Relaxed crystal structures

LiCo(SO4)F (P-1), relaxed in r2SCAN+U:
{"group": "P-1", "cell": {"a": 5.17, "b": 5.452, "c": 7.19, "alpha": 107.07, "beta": 108.24, "gamma": 98.54}, "sites": [["Li", "2i", 0.2783, 0.6431, 0.2996], ["Co", "1a", 0, 0, 0], ["Co", "1b", 0, 0, 0.5], ["S", "2i", 0.324, 0.6428, 0.7523], ["O", "2i", 0.0928, 0.648, 0.8334], ["O", "2i", 0.2847, 0.7801, 0.5994], ["O", "2i", 0.3191, 0.3622, 0.6429], ["O", "2i", 0.4002, 0.236, 0.0743], ["F", "2i", 0.1283, 0.9135, 0.2586]]}

LiCoMnO4 (Imma), relaxed in r2SCAN+U:
{"group": "Imma", "cell": {"a": 5.71, "b": 5.686, "c": 7.995}, "sites": [["Li", "4e", 0, 0.25, 0.1215], ["Co", "4b", 0, 0, 0.5], ["Mn", "4d", 0.25, 0.25, 0.75], ["O", "8h", 0, 0.973, 0.2605], ["O", "8i", 0.2769, 0.25, 0.9861]]}

Li2CoRhO4 (Imma), relaxed in r2SCAN+U:
{"group": "Imma", "cell": {"a": 5.938, "b": 5.713, "c": 8.256}, "sites": [["Li", "4a", 0, 0, 0], ["Li", "4c", 0.25, 0.25, 0.25], ["Co", "4b", 0, 0, 0.5], ["Rh", "4d", 0.25, 0.25, 0.75], ["O", "8h", 0, 0.9931, 0.2666], ["O", "8i", 0.2782, 0.25, 0.9971]]}

LiCoTiNbO6 (R3), relaxed in r2SCAN+U:
{"group": "R3", "cell": {"a": 5.119, "c": 13.846}, "sites": [["Li", "3a", 0, 0, 0.28], ["Co", "3a", 0, 0, 0.7869], ["Ti", "3a", 0, 0, 0.5018], ["Nb", "3a", 0, 0, 0.0002], ["O", "9b", 0.041, 0.3438, 0.0651], ["O", "9b", 0.6557, 0.951, 0.563]]}

LiCoNbVO6 (P1), relaxed in r2SCAN+U:
{"group": "P1", "cell": {"a": 5.049, "b": 5.109, "c": 5.398, "alpha": 117.26, "beta": 90.5, "gamma": 118.87}, "sites": [["Li", "1a", 0, 0, 0], ["Co", "1a", 0.4769, 0.0002, 0.4892], ["Nb", "1a", 0.2536, 0.5457, 0.8484], ["V", "1a", 0.7784, 0.5511, 0.3496], ["O", "1a", 0.0618, 0.7483, 0.1588], ["O", "1a", 0.1626, 0.7493, 0.6552], ["O", "1a", 0.4248, 0.5066, 0.1538], ["O", "1a", 0.5456, 0.4826, 0.6415], ["O", "1a", 0.6765, 0.1258, 0.155], ["O", "1a", 0.8965, 0.0915, 0.6442]]}

LiCoTiO4 (Imma), relaxed in r2SCAN+U:
{"group": "Imma", "cell": {"a": 5.897, "b": 5.734, "c": 8.054}, "sites": [["Li", "4e", 0, 0.25, 0.1253], ["Co", "4b", 0, 0, 0.5], ["Ti", "4d", 0.25, 0.25, 0.75], ["O", "8h", 0, 0.9766, 0.26], ["O", "8i", 0.2814, 0.25, 0.9913]]}

LiCoGeO4 (Imma), relaxed in r2SCAN+U:
{"group": "Imma", "cell": {"a": 5.713, "b": 5.694, "c": 8.015}, "sites": [["Li", "4e", 0, 0.25, 0.1228], ["Co", "4b", 0, 0, 0.5], ["Ge", "4d", 0.25, 0.25, 0.75], ["O", "8h", 0, 0.9747, 0.2604], ["O", "8i", 0.2759, 0.25, 0.9832]]}

CoTiNbO6 (R3), no spin, relaxed in r2SCAN+U:
{"group": "R3", "cell": {"a": 5.001, "c": 13.82}, "sites": [["Co", "3a", 0, 0, 0.7869], ["Nb", "3a", 0, 0, 0.4719], ["Ti", "3a", 0, 0, 0.9843], ["O", "9b", -0.0027, 0.3276, 0.05], ["O", "9b", 0.6421, 0.9297, 0.5419]]}

CoTiNbO6 (R3), no spin, relaxed in r2SCAN+U:
{"group": "R3", "cell": {"a": 5.053, "c": 13.377}, "sites": [["Co", "3a", 0, 0, 0.345], ["Ti", "3a", 0, 0, 0.1396], ["Nb", "3a", 0, 0, 0.8524], ["O", "9b", 0.3067, 0.0485, 0.2535], ["O", "9b", 0.6778, 1.0139, 0.757]]}

LiCoMnO4 (Imma), relaxed in PBE+U:
{"group": "Imma", "cell": {"a": 5.795, "b": 5.755, "c": 8.097}, "sites": [["Li", "4e", 0, 0.25, 0.1215], ["Co", "4b", 0, 0, 0.5], ["Mn", "4d", 0.25, 0.25, 0.75], ["O", "8h", 0, 0.973, 0.2611], ["O", "8i", 0.2782, 0.25, 0.9866]]}
